Relaxed surfaces of TiMoN2 (P63/mmc)

Miller indices refer to the conventional cell with roughly a = 2.9 Å, c = 10.5 Å. A slab's termination, or an adsorbate's site, needn't be the most stable one. Unless it was free, the lattice is the bulk crystal's, which may come from another functional.

A (10-11) slab (10 Mo, 20 N and 10 Ti atoms), relaxed in r2SCAN with the first 13 atoms held:
40
Lattice="2.9253 0 0 1.4626 10.8093 0 0 0 26.8088" pbc="T T F"
N 2.925 8.184 11.566
Mo 1.463 6.672 12.07
Ti 2.925 3.92 12.276
Mo 1.463 1.168 12.481
N 1.463 10.466 12.985
N 1.463 4.962 13.395
Ti 2.925 9.028 13.507
N 2.925 2.285 13.619
N 1.463 7.59 14.029
Mo 2.925 6.078 14.533
Ti 1.463 3.327 14.738
Mo 2.925 0.575 14.944
N 2.925 9.872 15.448
Ti 2.925 5.672 7.318
Mo 1.463 2.448 7.912
N 2.925 0.909 8.048
N 2.925 3.996 8.057
N 1.463 6.391 8.421
Ti 2.925 10.432 8.629
N 1.463 8.965 9.034
Ti 1.463 4.438 9.608
Mo 2.925 7.47 9.61
Mo 2.925 1.816 10.076
N 1.463 0.243 10.501
N 2.925 5.585 10.872
Ti 1.463 9.614 11.044
N 1.463 2.91 11.176
N 2.925 4.314 15.81
Ti 1.463 8.415 15.983
N 1.463 1.681 16.089
N 2.925 6.978 16.518
Mo 1.463 5.409 16.924
Mo 2.925 10.7 17.408
Ti 2.925 2.644 17.509
N 1.463 9.188 17.907
N 2.925 0.937 18.344
N 1.463 3.766 18.348
Ti 2.925 7.686 18.48
Mo 2.925 5.14 19.12
N 1.463 6.633 19.369
